Relaxed structures from a DFT study of octafluorocyclobutane adsorbed on bare α-Al2O3(0001)

They can include metastable forms and reference structures, such as a clean host or a free molecule. Learned potentials proposed many of the starting structures, and made any amorphous part.

A slab (Al56C4F8O84), relaxed in r2SCAN+rVV10 with the first 35 atoms held:
152
Lattice="12.5758 0 0 -6.2879 10.891 0 0 0 28" pbc="T T F"
Al 0.001 0 5
Al 8.085 1.556 5
Al 3.594 3.112 5
Al -0.897 4.668 5
Al 7.187 6.224 5
Al 2.696 7.78 5
Al -1.796 9.335 5
O 11.002 0.59 5.137
O 1.299 1.069 5.137
O 3.871 1.453 5.137
O 6.511 2.146 5.137
O 9.383 2.625 5.137
O -0.621 3.009 5.137
O 2.019 3.702 5.137
O 4.892 4.181 5.137
O 7.464 4.565 5.137
O -2.472 5.258 5.137
O 0.401 5.737 5.137
O 2.972 6.121 5.137
O 5.612 6.814 5.137
O -4.091 7.293 5.137
O -1.519 7.677 5.137
O 1.121 8.369 5.137
O 3.994 8.848 5.137
O 6.565 9.233 5.137
O -3.37 9.925 5.137
O -0.498 10.404 5.137
O 2.074 10.789 5.137
Al 5.391 1.038 6.002
Al 0.899 2.594 6.002
Al 8.984 4.149 6.002
Al 4.492 5.705 6.002
Al 0.001 7.261 6.002
Al -4.49 8.817 6.002
Al 3.594 10.373 6.002
Al 2.696 0.52 6.284
Al 10.781 2.075 6.284
Al 6.289 3.631 6.284
Al 1.797 5.186 6.284
Al -2.694 6.742 6.284
Al 5.391 8.299 6.284
Al 0.899 9.854 6.284
O 4.277 0.061 7.282
O 6.792 0.561 7.282
O 9.593 0.934 7.283
O -0.215 1.618 7.281
O 2.3 2.116 7.279
O 5.103 2.49 7.281
O 7.87 3.174 7.282
O 10.383 3.673 7.279
O 0.612 4.047 7.281
O 3.38 4.732 7.279
O 5.894 5.229 7.281
O 8.695 5.602 7.282
O -1.112 6.284 7.283
O 1.403 6.785 7.284
O 4.205 7.158 7.283
O 6.972 7.84 7.282
O -3.088 8.339 7.282
O -0.286 8.712 7.282
O 2.48 9.398 7.283
O 4.996 9.896 7.282
O -4.778 10.266 7.279
Al 0.004 0.002 8.175
Al 8.084 1.558 8.178
Al 3.591 3.113 8.172
Al -0.898 4.664 8.177
Al 7.187 6.223 8.178
Al 2.696 7.78 8.178
Al -1.794 9.335 8.176
Al 5.39 1.038 8.586
Al 0.898 2.594 8.597
Al 8.985 4.149 8.582
Al 4.492 5.705 8.58
Al 0.002 7.258 8.582
Al -4.49 8.816 8.579
Al 3.594 10.375 8.582
O 8.373 0.104 9.483
O 11.175 0.478 9.479
O 1.116 0.968 9.468
O 3.878 1.661 9.474
O 6.686 2.033 9.476
O 9.199 2.534 9.482
O -0.618 3.221 9.468
O 2.201 3.591 9.469
O 4.71 4.091 9.478
O 7.477 4.772 9.479
O -2.301 5.143 9.482
O 0.218 5.643 9.482
O 2.987 6.327 9.482
O 5.783 6.699 9.481
O 8.301 7.201 9.482
O -1.504 7.881 9.481
O 1.292 8.254 9.483
O 3.808 8.758 9.481
O 6.58 9.437 9.48
O -3.199 9.809 9.479
O -0.682 10.308 9.476
Al 2.692 0.526 10.468
Al 10.79 2.078 10.477
Al 6.287 3.628 10.474
Al 1.796 5.175 10.477
Al -2.69 6.739 10.478
Al 5.391 8.302 10.477
Al 0.896 9.857 10.479
Al 3.587 3.11 10.748
Al 0.004 0.011 10.754
Al 8.084 1.557 10.76
Al -0.888 4.657 10.759
Al 7.189 6.223 10.76
Al 2.693 7.778 10.76
Al -1.795 9.338 10.755
O 6.958 0.452 11.629
O 9.607 1.142 11.624
O -0.389 1.533 11.617
O 2.475 2.007 11.633
O 5.11 2.698 11.614
O 7.684 3.08 11.625
O -2.013 3.558 11.63
O 0.629 4.234 11.621
O 3.195 4.634 11.621
O 6.069 5.114 11.623
O 8.708 5.808 11.624
O -1.294 6.184 11.623
O 1.576 6.666 11.626
O 4.215 7.368 11.624
O 6.786 7.747 11.623
O -2.912 8.227 11.623
O -0.278 8.921 11.626
O 2.294 9.305 11.625
O 5.174 9.789 11.622
O -4.766 10.48 11.621
O -2.197 10.862 11.615
Al 8.986 4.148 11.741
Al 4.494 5.707 11.723
Al 0.001 7.26 11.736
Al -4.49 8.818 11.724
Al 3.596 10.373 11.743
Al 5.384 1.042 11.792
Al 0.902 2.587 11.92
F 1.07 2.442 13.973
F 4.366 1.404 14.19
F 2.538 0.176 14.297
F 2.876 3.65 14.369
C 3.151 1.263 14.739
C 2.241 2.547 14.702
C 1.991 2.404 16.244
C 3.15 1.348 16.312
F 0.799 1.859 16.512
F 4.281 1.882 16.787
F 2.867 0.216 16.948
F 2.167 3.515 16.951

A slab (Al56C4F8O84), relaxed in r2SCAN+rVV10 with the first 35 atoms held:
152
Lattice="12.5758 0 0 -6.2879 10.891 0 0 0 28" pbc="T T F"
Al 0.001 0 5
Al 8.085 1.556 5
Al 3.594 3.112 5
Al -0.897 4.668 5
Al 7.187 6.224 5
Al 2.696 7.78 5
Al -1.796 9.335 5
O 11.002 0.59 5.137
O 1.299 1.069 5.137
O 3.871 1.453 5.137
O 6.511 2.146 5.137
O 9.383 2.625 5.137
O -0.621 3.009 5.137
O 2.019 3.702 5.137
O 4.892 4.181 5.137
O 7.464 4.565 5.137
O -2.472 5.258 5.137
O 0.401 5.737 5.137
O 2.972 6.121 5.137
O 5.612 6.814 5.137
O -4.091 7.293 5.137
O -1.519 7.677 5.137
O 1.121 8.369 5.137
O 3.994 8.848 5.137
O 6.565 9.233 5.137
O -3.37 9.925 5.137
O -0.498 10.404 5.137
O 2.074 10.789 5.137
Al 5.391 1.038 6.002
Al 0.899 2.594 6.002
Al 8.984 4.149 6.002
Al 4.492 5.705 6.002
Al 0.001 7.261 6.002
Al -4.49 8.817 6.002
Al 3.594 10.373 6.002
Al 2.697 0.519 6.285
Al 10.78 2.075 6.285
Al 6.288 3.63 6.284
Al 1.797 5.186 6.285
Al -2.693 6.743 6.285
Al 5.391 8.298 6.285
Al 0.898 9.855 6.284
O 4.276 0.062 7.281
O 6.793 0.559 7.279
O 9.594 0.935 7.282
O -0.216 1.618 7.283
O 2.297 2.118 7.279
O 5.103 2.49 7.279
O 7.873 3.176 7.279
O 10.386 3.673 7.282
O 0.61 4.046 7.282
O 3.378 4.73 7.281
O 5.895 5.229 7.282
O 8.696 5.603 7.283
O -1.113 6.285 7.282
O 1.403 6.783 7.283
O 4.204 7.157 7.283
O 6.972 7.842 7.283
O -3.088 8.341 7.283
O -0.286 8.71 7.28
O 2.481 9.397 7.282
O 4.996 9.896 7.283
O -4.779 10.269 7.283
Al 0.001 0.001 8.178
Al 8.082 1.558 8.173
Al 3.593 3.108 8.174
Al -0.897 4.668 8.178
Al 7.188 6.225 8.177
Al 2.695 7.78 8.178
Al -1.792 9.337 8.177
Al 5.39 1.037 8.598
Al 0.899 2.593 8.583
Al 8.985 4.149 8.581
Al 4.492 5.704 8.581
Al 0 7.261 8.583
Al -4.488 8.818 8.584
Al 3.593 10.374 8.582
O 8.374 0.103 9.478
O 11.173 0.476 9.482
O 1.114 0.978 9.483
O 3.873 1.665 9.467
O 6.695 2.038 9.461
O 9.2 2.536 9.483
O -0.609 3.216 9.481
O 2.189 3.588 9.48
O 4.707 4.088 9.475
O 7.478 4.77 9.482
O -2.3 5.144 9.482
O 0.216 5.644 9.481
O 2.986 6.327 9.481
O 5.785 6.699 9.48
O 8.3 7.2 9.481
O -1.506 7.881 9.482
O 1.293 8.255 9.482
O 3.808 8.757 9.482
O 6.579 9.439 9.481
O -3.197 9.813 9.482
O -0.684 10.3 9.467
Al 2.707 0.522 10.479
Al 10.778 2.075 10.479
Al 6.285 3.62 10.464
Al 1.798 5.183 10.478
Al -2.693 6.745 10.479
Al 5.391 8.299 10.478
Al 0.89 9.862 10.475
Al 0.005 0.001 10.76
Al 8.074 1.552 10.75
Al 3.601 3.104 10.753
Al -0.898 4.667 10.761
Al 7.186 6.221 10.759
Al 2.693 7.782 10.76
Al -1.792 9.346 10.759
O 6.95 0.452 11.608
O 9.597 1.142 11.624
O -0.4 1.525 11.625
O 2.48 2.003 11.63
O 5.123 2.684 11.604
O 7.678 3.073 11.631
O -2.018 3.558 11.626
O 0.623 4.252 11.625
O 3.196 4.629 11.621
O 6.065 5.109 11.619
O 8.706 5.808 11.625
O -1.298 6.191 11.625
O 1.576 6.669 11.624
O 4.215 7.365 11.624
O 6.787 7.747 11.624
O -2.912 8.23 11.623
O -0.276 8.923 11.629
O 2.291 9.307 11.624
O 5.171 9.783 11.623
O -4.763 10.478 11.625
O -2.185 10.869 11.624
Al 0.902 2.592 11.746
Al 8.98 4.146 11.736
Al 4.49 5.704 11.74
Al 0 7.262 11.743
Al -4.489 8.817 11.746
Al 3.594 10.373 11.738
Al 5.39 1.039 11.922
F 5.49 1.227 13.962
F 7.149 4.251 14.314
F 7.632 1.595 14.377
F 4.982 3.879 14.356
C 6.409 1.94 14.719
C 6.177 3.497 14.81
C 6.118 1.809 16.255
C 6.191 3.371 16.383
F 4.891 1.339 16.498
F 7.025 1.123 16.944
F 7.353 3.777 16.907
F 5.171 3.946 17.014

A slab (Al56C4F8O84), relaxed in r2SCAN+rVV10 with the first 35 atoms held:
152
Lattice="12.5758 0 0 -6.2879 10.891 0 0 0 28" pbc="T T F"
Al 0.001 0 5
Al 8.085 1.556 5
Al 3.594 3.112 5
Al -0.897 4.668 5
Al 7.187 6.224 5
Al 2.696 7.78 5
Al -1.796 9.335 5
O 11.002 0.59 5.137
O 1.299 1.069 5.137
O 3.871 1.453 5.137
O 6.511 2.146 5.137
O 9.383 2.625 5.137
O -0.621 3.009 5.137
O 2.019 3.702 5.137
O 4.892 4.181 5.137
O 7.464 4.565 5.137
O -2.472 5.258 5.137
O 0.401 5.737 5.137
O 2.972 6.121 5.137
O 5.612 6.814 5.137
O -4.091 7.293 5.137
O -1.519 7.677 5.137
O 1.121 8.369 5.137
O 3.994 8.848 5.137
O 6.565 9.233 5.137
O -3.37 9.925 5.137
O -0.498 10.404 5.137
O 2.074 10.789 5.137
Al 5.391 1.038 6.002
Al 0.899 2.594 6.002
Al 8.984 4.149 6.002
Al 4.492 5.705 6.002
Al 0.001 7.261 6.002
Al -4.49 8.817 6.002
Al 3.594 10.373 6.002
Al 2.695 0.52 6.283
Al 10.781 2.075 6.284
Al 6.289 3.631 6.284
Al 1.797 5.186 6.284
Al -2.694 6.742 6.284
Al 5.391 8.298 6.284
Al 0.899 9.854 6.284
O 4.277 0.061 7.282
O 6.792 0.561 7.282
O 9.593 0.934 7.282
O -0.216 1.619 7.279
O 2.301 2.117 7.279
O 5.103 2.49 7.281
O 7.869 3.174 7.283
O 10.382 3.674 7.279
O 0.611 4.047 7.28
O 3.381 4.732 7.279
O 5.894 5.229 7.282
O 8.695 5.602 7.282
O -1.113 6.285 7.283
O 1.403 6.785 7.283
O 4.204 7.158 7.283
O 6.972 7.841 7.282
O -3.088 8.339 7.282
O -0.287 8.713 7.282
O 2.481 9.397 7.282
O 4.996 9.896 7.282
O -4.778 10.265 7.278
Al 0.004 0.003 8.172
Al 8.086 1.557 8.178
Al 3.591 3.115 8.173
Al -0.898 4.664 8.176
Al 7.187 6.224 8.178
Al 2.696 7.779 8.178
Al -1.795 9.335 8.177
Al 5.39 1.039 8.58
Al 0.899 2.595 8.597
Al 8.984 4.15 8.582
Al 4.492 5.706 8.582
Al 0.001 7.258 8.583
Al -4.491 8.816 8.581
Al 3.595 10.373 8.581
O 8.376 0.104 9.481
O 11.174 0.476 9.477
O 1.114 0.963 9.46
O 3.883 1.66 9.475
O 6.682 2.031 9.481
O 9.199 2.534 9.481
O -0.618 3.223 9.466
O 2.201 3.595 9.466
O 4.708 4.091 9.48
O 7.476 4.772 9.481
O -2.302 5.144 9.482
O 0.217 5.643 9.482
O 2.986 6.327 9.482
O 5.785 6.701 9.481
O 8.3 7.201 9.481
O -1.506 7.883 9.481
O 1.293 8.255 9.481
O 3.809 8.758 9.482
O 6.58 9.437 9.483
O -3.201 9.811 9.481
O -0.683 10.313 9.48
Al 2.688 0.527 10.464
Al 10.791 2.079 10.474
Al 6.285 3.632 10.477
Al 1.794 5.176 10.478
Al -2.692 6.74 10.478
Al 5.392 8.301 10.478
Al 0.899 9.854 10.477
Al 0.004 0.012 10.75
Al 8.089 1.558 10.76
Al 3.583 3.11 10.752
Al -0.89 4.66 10.758
Al 7.187 6.225 10.761
Al 2.695 7.776 10.76
Al -1.797 9.338 10.759
O 6.967 0.449 11.624
O 9.61 1.143 11.624
O -0.388 1.536 11.607
O 2.458 2.003 11.604
O 5.106 2.699 11.621
O 7.684 3.081 11.624
O -2.014 3.559 11.629
O 0.625 4.239 11.623
O 3.191 4.631 11.629
O 6.067 5.116 11.624
O 8.707 5.81 11.625
O -1.296 6.187 11.623
O 1.575 6.667 11.625
O 4.216 7.365 11.625
O 6.787 7.749 11.625
O -2.915 8.229 11.625
O -0.277 8.921 11.624
O 2.296 9.302 11.623
O 5.175 9.79 11.624
O -4.77 10.486 11.631
O -2.2 10.865 11.619
Al 5.391 1.04 11.738
Al 8.985 4.15 11.742
Al 4.49 5.703 11.745
Al 0 7.26 11.746
Al -4.491 8.822 11.736
Al 3.595 10.373 11.736
Al 0.9 2.594 11.922
F 1.005 2.424 13.963
F -3.476 10.381 14.325
F 0.265 0.382 14.38
F 3.558 1.558 14.36
C 1.168 1.275 14.723
C 2.636 0.709 14.818
C 1.194 1.595 16.259
C 2.52 0.766 16.39
F 1.384 2.896 16.501
F 0.15 1.141 16.945
F -3.984 10.448 16.92
F 3.52 1.376 17.018
